Relaxed structures from a DFT study of Pt on Si's site next to interstitial F in Si (Fd-3m)

They can include metastable forms, forms that only their symmetry keeps from distorting, and reference structures, such as a clean host or a free molecule. Many lattices were held, and may come from another functional. Learned potentials proposed many of the starting structures, and made any amorphous part.

A supercell with the defect (1 F, 1 Pt and 63 Si atoms, charge +1), relaxed in r2SCAN:
65
Lattice="10.8884 0 0 0 0 10.8885 0 -10.8885 0" pbc="T T T"
Si 0.673 -10.22 0.672
Si 6.139 -10.247 0.654
Si 3.374 -7.529 0.71
Si 8.835 -7.494 0.672
Si 0.639 -4.793 0.711
Si 6.07 -4.827 0.744
Si 3.339 -2.096 0.744
Si 8.808 -2.028 0.653
Si 4.766 -8.876 2.037
Si 10.216 -8.839 2.025
Si 10.179 -3.401 2.037
Si 7.485 -0.682 2.046
Si 2.029 -6.138 2.057
Si 7.501 -6.144 2.06
Si 4.738 -3.429 2.106
Si 2.022 -0.666 2.061
Si 3.411 -10.224 3.412
Si 8.856 -10.198 3.382
Si 0.673 -7.493 3.412
Si 6.119 -7.478 3.395
Si 3.375 -4.791 3.446
Si 8.831 -4.755 3.412
Si 0.687 -2.047 3.395
Si 6.124 -2.042 3.407
Si 7.516 -8.802 4.718
Si 10.253 -0.65 4.719
Si 2.057 -8.843 4.758
Si 4.765 -6.119 4.793
Si 10.212 -6.109 4.759
Si 2.045 -3.402 4.791
Si 7.485 -3.385 4.773
Si 4.782 -0.681 4.773
Si 0.7 -10.201 6.117
Si 6.147 -10.137 6.052
Si 3.411 -7.497 6.138
Si 8.854 -7.467 6.117
Si 0.67 -4.756 6.139
Si 8.917 -2.02 6.053
Si 6.137 -4.737 6.165
Si 3.429 -2.03 6.164
Si 7.672 -0.493 7.287
Si 4.784 -8.856 7.484
Si 10.246 -8.81 7.457
Si 2.019 -6.148 7.47
Si 7.485 -6.128 7.488
Si 4.703 -3.464 7.541
Si 10.199 -3.382 7.484
Si 2.039 -0.682 7.488
F 6.716 -1.442 8.192
Si 3.433 -10.247 8.833
Si 8.907 -10.148 8.827
Si 6.125 -7.491 8.848
Si 8.808 -4.734 8.833
Si 0.676 -2.041 8.848
Si 0.683 -7.483 8.851
Si 3.336 -4.831 8.903
Pt 5.144 -3.022 9.828
Si 2.048 -8.875 10.205
Si 7.488 -8.856 10.191
Si 4.737 -6.191 10.236
Si 10.181 -6.118 10.205
Si 1.976 -3.43 10.236
Si 10.199 -0.679 10.191
Si 7.432 -3.459 10.265
Si 4.707 -0.734 10.266

A supercell with the defect (1 F, 1 Pt and 63 Si atoms, charge +1), relaxed in HSE06:
65
Lattice="10.8884 0 0 0 0 10.8885 0 -10.8885 0" pbc="T T T"
Si 6.14 -10.251 0.649
Si 8.805 -2.029 0.649
Si 0.672 -10.221 0.671
Si 3.376 -7.53 0.707
Si 8.835 -7.495 0.671
Si 0.638 -4.792 0.709
Si 6.072 -4.835 0.746
Si 3.332 -2.095 0.748
Si 4.769 -8.877 2.032
Si 10.216 -8.841 2.024
Si 10.179 -3.399 2.033
Si 7.485 -0.683 2.043
Si 2.029 -6.139 2.053
Si 7.503 -6.148 2.062
Si 4.738 -3.431 2.102
Si 2.017 -0.665 2.064
Si 3.413 -10.224 3.409
Si 8.856 -10.2 3.38
Si 0.674 -7.494 3.409
Si 6.119 -7.482 3.397
Si 3.374 -4.793 3.442
Si 8.832 -4.754 3.41
Si 0.682 -2.047 3.4
Si 6.125 -2.044 3.404
Si 7.516 -8.805 4.718
Si 10.245 -0.651 4.724
Si 2.059 -8.844 4.754
Si 4.764 -6.12 4.791
Si 10.213 -6.109 4.754
Si 2.046 -3.403 4.79
Si 7.484 -3.387 4.771
Si 4.781 -0.683 4.769
Si 0.701 -10.2 6.115
Si 6.144 -10.141 6.052
Si 3.41 -7.499 6.137
Si 8.856 -7.466 6.113
Si 0.668 -4.756 6.136
Si 8.906 -2.021 6.061
Si 6.136 -4.739 6.165
Si 3.43 -2.032 6.163
Si 7.675 -0.482 7.298
Si 4.782 -8.857 7.482
Si 10.257 -8.799 7.452
Si 2.019 -6.147 7.466
Si 7.485 -6.13 7.484
Si 4.706 -3.461 7.544
Si 10.198 -3.384 7.484
Si 2.038 -0.683 7.484
F 6.737 -1.383 8.265
Si 3.431 -10.251 8.831
Si 8.923 -10.133 8.821
Si 6.126 -7.493 8.845
Si 8.805 -4.736 8.831
Si 0.676 -2.042 8.846
Si 0.688 -7.479 8.853
Si 3.334 -4.834 8.896
Pt 5.129 -3.036 9.84
Si 2.05 -8.877 10.203
Si 7.491 -8.856 10.187
Si 4.738 -6.191 10.231
Si 10.179 -6.117 10.204
Si 1.978 -3.431 10.232
Si 10.2 -0.678 10.187
Si 7.425 -3.462 10.263
Si 4.704 -0.741 10.266

A supercell with the defect (1 F, 1 Pt and 63 Si atoms, charge +1), relaxed in PBEsol:
65
Lattice="10.8884 0 0 0 0 10.8885 0 -10.8885 0" pbc="T T T"
Si 6.138 -10.25 0.648
Si 8.805 -2.029 0.647
Si 0.673 -10.22 0.67
Si 3.375 -7.53 0.709
Si 8.834 -7.494 0.67
Si 0.638 -4.792 0.709
Si 6.069 -4.83 0.744
Si 3.336 -2.096 0.745
Si 4.768 -8.878 2.033
Si 10.216 -8.838 2.023
Si 10.177 -3.399 2.033
Si 7.487 -0.681 2.042
Si 2.03 -6.137 2.053
Si 7.502 -6.147 2.062
Si 4.737 -3.429 2.103
Si 2.02 -0.664 2.062
Si 3.413 -10.223 3.411
Si 8.857 -10.199 3.379
Si 0.674 -7.491 3.409
Si 6.118 -7.48 3.398
Si 3.374 -4.792 3.444
Si 8.831 -4.753 3.41
Si 0.686 -2.048 3.397
Si 6.125 -2.041 3.403
Si 7.519 -8.805 4.719
Si 10.25 -0.647 4.719
Si 2.058 -8.84 4.754
Si 4.765 -6.117 4.794
Si 10.213 -6.106 4.754
Si 2.048 -3.401 4.793
Si 7.483 -3.385 4.771
Si 4.781 -0.683 4.771
Si 0.701 -10.199 6.114
Si 6.144 -10.142 6.055
Si 3.412 -7.497 6.137
Si 8.856 -7.466 6.113
Si 0.669 -4.754 6.138
Si 8.914 -2.023 6.054
Si 6.136 -4.733 6.167
Si 3.434 -2.032 6.166
Si 7.674 -0.494 7.297
Si 4.784 -8.856 7.483
Si 10.253 -8.803 7.452
Si 2.02 -6.147 7.466
Si 7.487 -6.128 7.484
Si 4.712 -3.456 7.55
Si 10.199 -3.383 7.484
Si 2.039 -0.681 7.484
F 6.73 -1.441 8.248
Si 3.435 -10.251 8.832
Si 8.916 -10.139 8.825
Si 6.126 -7.489 8.844
Si 8.804 -4.731 8.832
Si 0.678 -2.039 8.845
Si 0.686 -7.479 8.853
Si 3.336 -4.831 8.9
Pt 5.113 -3.051 9.857
Si 2.051 -8.877 10.203
Si 7.487 -8.855 10.188
Si 4.737 -6.19 10.233
Si 10.177 -6.114 10.204
Si 1.977 -3.429 10.233
Si 10.2 -0.678 10.188
Si 7.421 -3.455 10.258
Si 4.711 -0.744 10.26

A supercell with the defect (1 F, 1 Pt and 63 Si atoms, charge +1), relaxed in RPBE:
65
Lattice="10.8884 0 0 0 0 10.8885 0 -10.8885 0" pbc="T T T"
Si 0.672 -10.22 0.67
Si 6.139 -10.246 0.651
Si 3.375 -7.529 0.708
Si 8.835 -7.494 0.67
Si 0.639 -4.791 0.709
Si 8.81 -2.028 0.65
Si 6.074 -4.837 0.751
Si 3.33 -2.091 0.751
Si 4.767 -8.877 2.035
Si 10.216 -8.838 2.023
Si 10.179 -3.399 2.035
Si 7.486 -0.682 2.043
Si 7.504 -6.151 2.066
Si 2.03 -6.137 2.053
Si 4.738 -3.428 2.103
Si 2.015 -0.662 2.066
Si 3.413 -10.223 3.411
Si 8.856 -10.198 3.379
Si 0.674 -7.491 3.409
Si 6.116 -7.481 3.398
Si 3.375 -4.791 3.443
Si 8.832 -4.753 3.411
Si 0.685 -2.049 3.397
Si 6.125 -2.041 3.404
Si 7.517 -8.804 4.718
Si 10.251 -0.648 4.718
Si 2.059 -8.841 4.754
Si 4.765 -6.118 4.792
Si 10.213 -6.107 4.755
Si 2.046 -3.402 4.791
Si 7.484 -3.385 4.771
Si 4.782 -0.682 4.771
Si 0.702 -10.199 6.113
Si 6.144 -10.138 6.052
Si 3.412 -7.497 6.137
Si 8.856 -7.465 6.113
Si 0.669 -4.755 6.137
Si 8.917 -2.022 6.052
Si 6.137 -4.737 6.162
Si 3.429 -2.031 6.161
Si 7.682 -0.485 7.289
Si 4.784 -8.855 7.483
Si 10.252 -8.803 7.452
Si 2.015 -6.151 7.465
Si 7.486 -6.128 7.485
Si 4.697 -3.47 7.534
Si 10.199 -3.383 7.483
Si 2.039 -0.681 7.484
F 6.733 -1.435 8.239
Si 3.431 -10.246 8.831
Si 8.918 -10.137 8.826
Si 6.126 -7.49 8.846
Si 8.809 -4.735 8.831
Si 0.677 -2.04 8.845
Si 0.684 -7.481 8.853
Si 3.329 -4.837 8.896
Pt 5.121 -3.043 9.849
Si 2.049 -8.875 10.203
Si 7.488 -8.855 10.189
Si 4.738 -6.19 10.233
Si 10.18 -6.116 10.204
Si 1.977 -3.428 10.232
Si 10.2 -0.678 10.189
Si 7.436 -3.468 10.272
Si 4.697 -0.728 10.273
